Relaxed structures: Fm-3m Na2Se(111) on P63/mmc MoSe2(0001)

4 cells of Na2Se(111) on 9 of MoSe2(0001), with [01-1] along [11-20]; the film is strained by +4.2% and +4.2% in the plane and −2.4% along its normal. The learned potential PET-MAD placed the film on the substrate, for up to three pairs of terminations. DFT then relaxed up to 6 Å on each side of the interface, with the rest of the substrate held and the rest of the film rigid, and the same atoms of each slab alone.

The interface (36 Mo, 40 Na and 92 Se atoms), relaxed in r2SCAN+rVV10:
168
Lattice="9.9299 0 0 -4.9649 8.5995 0 0 0 56" pbc="T T F"
Se 1.66 0.955 6.668
Se 4.97 0.955 6.668
Se 8.28 0.955 6.668
Se 0.005 3.822 6.668
Se 3.315 3.822 6.668
Se 6.625 3.822 6.668
Se -1.65 6.688 6.668
Se 1.66 6.688 6.668
Se 4.97 6.688 6.668
Mo 0.003 1.91 8.322
Mo 3.313 1.91 8.322
Mo 6.623 1.91 8.322
Mo -1.652 4.777 8.322
Mo 1.658 4.777 8.322
Mo 4.968 4.777 8.322
Mo -3.307 7.643 8.322
Mo 0.003 7.643 8.322
Mo 3.313 7.643 8.322
Se 1.657 0.954 9.971
Se 4.967 0.954 9.971
Se 8.277 0.954 9.971
Se 0.002 3.82 9.971
Se 3.312 3.82 9.971
Se 6.622 3.82 9.971
Se -1.653 6.687 9.971
Se 1.657 6.687 9.971
Se 4.967 6.687 9.971
Se 0 1.911 13.256
Se 3.31 1.911 13.256
Se 6.62 1.911 13.256
Se -1.655 4.777 13.256
Se 1.655 4.777 13.256
Se 4.965 4.777 13.256
Se -3.31 7.644 13.256
Se 0 7.644 13.256
Se 3.31 7.644 13.256
Mo 1.655 0.956 14.916
Mo 4.965 0.956 14.916
Mo 8.275 0.956 14.916
Mo 0 3.822 14.916
Mo 3.31 3.822 14.916
Mo 6.62 3.822 14.916
Mo -1.655 6.689 14.916
Mo 1.655 6.689 14.916
Mo 4.965 6.689 14.916
Se 0 1.911 16.575
Se 3.31 1.911 16.575
Se 6.62 1.911 16.575
Se -1.655 4.777 16.575
Se 1.655 4.777 16.575
Se 4.965 4.777 16.575
Se -3.31 7.644 16.575
Se 0 7.644 16.575
Se 3.31 7.644 16.575
Se 1.655 0.956 19.819
Se 4.965 0.956 19.819
Se 8.275 0.956 19.819
Se 0 3.822 19.819
Se 3.31 3.822 19.819
Se 6.62 3.822 19.819
Se -1.655 6.689 19.819
Se 1.655 6.689 19.819
Se 4.965 6.689 19.819
Mo 0 1.911 21.479
Mo 3.31 1.911 21.479
Mo 6.62 1.911 21.479
Mo -1.655 4.777 21.479
Mo 1.655 4.777 21.479
Mo 4.965 4.777 21.479
Mo -3.31 7.644 21.479
Mo 0 7.644 21.479
Mo 3.31 7.644 21.479
Se 1.655 0.956 23.138
Se 4.965 0.956 23.138
Se 8.275 0.956 23.138
Se 0 3.822 23.138
Se 3.31 3.822 23.138
Se 6.62 3.822 23.138
Se -1.655 6.689 23.138
Se 1.655 6.689 23.138
Se 4.965 6.689 23.138
Se 3.314 1.906 26.348
Se -0.005 1.906 26.368
Se 6.629 1.906 26.372
Se -1.653 4.771 26.38
Se 1.654 4.778 26.371
Se 4.972 4.777 26.372
Se -3.31 7.631 26.368
Se 0.006 7.632 26.371
Se 3.312 7.638 26.384
Mo 8.279 0.949 28.038
Mo 1.662 0.952 28.006
Mo 4.963 0.951 28.011
Mo 0.01 3.812 28.03
Mo 3.312 3.811 28.011
Mo 6.617 3.812 28.033
Mo -1.652 6.691 28.03
Mo 1.658 6.683 28.039
Mo 4.968 6.684 28.037
Se 0.013 1.901 29.684
Se 3.311 1.904 29.666
Se 6.615 1.901 29.685
Se -1.651 4.772 29.671
Se 1.665 4.765 29.688
Se 4.96 4.766 29.684
Se -3.305 7.648 29.683
Se 0 7.647 29.688
Se 3.313 7.638 29.704
Na 0.952 0.529 32.494
Na 5.931 0.526 32.487
Na 3.433 4.845 32.494
Na -1.521 4.836 32.637
Se 3.441 1.965 33.325
Se 8.404 1.962 33.315
Se 0.961 6.269 33.318
Se 5.918 6.266 33.315
Na 0.973 3.388 34.259
Na 5.905 3.388 34.255
Na -1.525 7.718 34.26
Na 3.439 7.7 34.256
Na 3.44 1.964 36.241
Na 8.403 1.961 36.228
Na 0.959 6.264 36.229
Na 5.92 6.263 36.227
Se 0.956 3.397 37.142
Se 5.921 3.397 37.142
Se -1.526 7.697 37.142
Se 3.439 7.697 37.142
Na 0.957 0.53 38.056
Na 5.922 0.53 38.056
Na -1.525 4.83 38.056
Na 3.44 4.83 38.056
Na 0.957 3.397 40.025
Na 5.922 3.397 40.025
Na -1.525 7.697 40.025
Na 3.44 7.697 40.025
Se 0.956 0.53 40.939
Se 5.921 0.53 40.939
Se -1.526 4.83 40.939
Se 3.439 4.83 40.939
Na 3.44 1.964 41.853
Na 8.405 1.964 41.853
Na 0.957 6.263 41.853
Na 5.922 6.263 41.853
Na 0.957 0.531 43.822
Na 5.922 0.531 43.822
Na -1.525 4.83 43.822
Na 3.44 4.83 43.822
Se 3.439 1.964 44.736
Se 8.404 1.964 44.736
Se 0.956 6.263 44.736
Se 5.921 6.263 44.736
Na 0.957 3.395 45.652
Na 5.922 3.395 45.652
Na -1.526 7.695 45.652
Na 3.439 7.695 45.652
Na 3.439 1.972 47.602
Na 8.404 1.972 47.602
Na 0.956 6.271 47.602
Na 5.921 6.271 47.602
Se 0.958 3.403 48.556
Se 5.923 3.403 48.556
Se -1.525 7.703 48.556
Se 3.44 7.703 48.556
Na 0.955 0.536 49.312
Na 5.92 0.536 49.312
Na -1.527 4.836 49.312
Na 3.438 4.836 49.312

The strained slab of Fm-3m Na2Se(111) alone (40 Na and 20 Se atoms), relaxed in r2SCAN+rVV10:
60
Lattice="9.9299 0 0 -4.9649 8.5995 0 0 0 30.24" pbc="T T F"
Na 0.959 0.526 6.746
Na 5.924 0.526 6.746
Na -1.524 4.825 6.746
Na 3.441 4.825 6.746
Se 3.443 1.957 7.503
Se 8.408 1.957 7.503
Se 0.961 6.256 7.503
Se 5.926 6.256 7.503
Na 0.959 3.39 8.457
Na 5.924 3.39 8.457
Na -1.523 7.69 8.457
Na 3.442 7.69 8.457
Na 3.439 1.956 10.407
Na 8.404 1.956 10.407
Na 0.957 6.255 10.407
Na 5.922 6.255 10.407
Se 0.956 3.389 11.324
Se 5.921 3.389 11.324
Se -1.527 7.689 11.324
Se 3.438 7.689 11.324
Na 0.957 0.522 12.238
Na 5.922 0.522 12.238
Na -1.526 4.822 12.238
Na 3.439 4.822 12.238
Na 0.957 3.389 14.207
Na 5.922 3.389 14.207
Na -1.526 7.689 14.207
Na 3.439 7.689 14.207
Se 0.956 0.522 15.121
Se 5.921 0.522 15.121
Se -1.527 4.822 15.121
Se 3.438 4.822 15.121
Na 3.439 1.956 16.036
Na 8.404 1.956 16.036
Na 0.957 6.255 16.036
Na 5.922 6.255 16.036
Na 0.957 0.523 18.005
Na 5.922 0.523 18.005
Na -1.526 4.822 18.005
Na 3.439 4.822 18.005
Se 3.438 1.956 18.919
Se 8.403 1.956 18.919
Se 0.956 6.255 18.919
Se 5.921 6.255 18.919
Na 0.957 3.387 19.834
Na 5.921 3.387 19.834
Na -1.526 7.687 19.834
Na 3.439 7.687 19.834
Na 3.438 1.964 21.785
Na 8.403 1.964 21.785
Na 0.956 6.263 21.785
Na 5.921 6.263 21.785
Se 0.957 3.395 22.738
Se 5.922 3.395 22.738
Se -1.525 7.695 22.738
Se 3.44 7.695 22.738
Na 0.955 0.528 23.494
Na 5.92 0.528 23.494
Na -1.528 4.828 23.494
Na 3.437 4.828 23.494
